Relaxed crystal structures

Ti3Ga2N (P4132), relaxed in r2SCAN:
{"group": "P4_132", "cell": {"a": 6.835}, "sites": [["Ti", "12d", 0.125, 0.2098, 0.4598], ["Ga", "8c", 0.0709, 0.0709, 0.0709], ["N", "4a", 0.375, 0.375, 0.375]]}

Ti3Ga2O (P4132), relaxed in r2SCAN:
{"group": "P4_132", "cell": {"a": 6.823}, "sites": [["Ti", "12d", 0.125, 0.2068, 0.4568], ["Ga", "8c", 0.0703, 0.0703, 0.0703], ["O", "4a", 0.375, 0.375, 0.375]]}
